Relaxed surfaces of Lu2RuCo3 (P63/mmc)

Miller indices refer to the conventional cell with roughly a = 5.1 Å, c = 8.1 Å. A slab's termination, or an adsorbate's site, needn't be the most stable one. Unless it was free, the lattice is the bulk crystal's, which may come from another functional.

A (10-13) slab (30 Co, 20 Lu and 10 Ru atoms, net moment 49.1 μB), relaxed in r2SCAN with the first 19 atoms held:
60
Lattice="4.9576 0 0 2.4788 15.5083 0 0 0 26.9855" pbc="T T F"
Co 3.7 13.748 11.4
Co 6.215 13.748 11.4
Lu 2.479 0.902 11.535
Co 4.958 4.814 12.192
Ru 2.479 8.377 12.403
Co 4.958 11.939 12.613
Lu 4.958 0.343 13.27
Co 1.257 3.005 13.405
Co 3.7 3.005 13.405
Lu 2.479 5.685 13.528
Ru 4.958 14.348 13.598
Lu 4.958 7.502 13.668
Co 3.736 10.182 13.792
Co 6.179 10.182 13.792
Lu 2.479 12.845 13.926
Co 2.479 1.248 14.583
Ru 4.958 4.811 14.794
Co 2.479 8.374 15.004
Lu 4.958 12.285 15.661
Ru 4.958 0.295 7.88
Co 2.479 3.641 8.08
Lu 4.958 7.727 8.232
Lu 2.479 12.87 8.573
Lu 4.958 14.905 8.717
Ru 2.479 6.034 8.771
Co 3.697 10.199 8.93
Co 6.219 10.199 8.93
Lu 4.958 4.58 9.027
Co 1.269 1.94 9.115
Co 3.689 1.94 9.116
Co 2.479 8.335 9.732
Ru 4.958 12.12 9.875
Co 2.479 15.47 10.257
Lu 2.479 3.985 10.841
Co 1.213 6.595 10.969
Co 3.745 6.595 10.969
Lu 4.958 9.229 11.14
Ru 4.958 2.482 11.222
Lu 2.479 11.136 11.251
Lu 4.958 2.055 15.933
Co 3.71 14.932 15.884
Co 6.205 14.932 15.884
Ru 2.479 10.69 15.955
Lu 2.479 3.96 16.051
Co 1.266 6.598 16.227
Co 3.692 6.598 16.227
Lu 4.958 9.194 16.342
Co 2.479 13.222 17.092
Ru 2.479 1.068 17.358
Co 4.958 4.869 17.452
Co 3.732 11.316 17.993
Co 6.183 11.316 17.993
Lu 2.479 8.604 18.156
Co 1.223 3.02 18.258
Co 3.735 3.02 18.258
Ru 4.958 7.183 18.427
Lu 4.958 13.766 18.463
Lu 4.958 0.445 18.608
Lu 2.479 5.473 18.959
Co 4.958 9.591 19.084
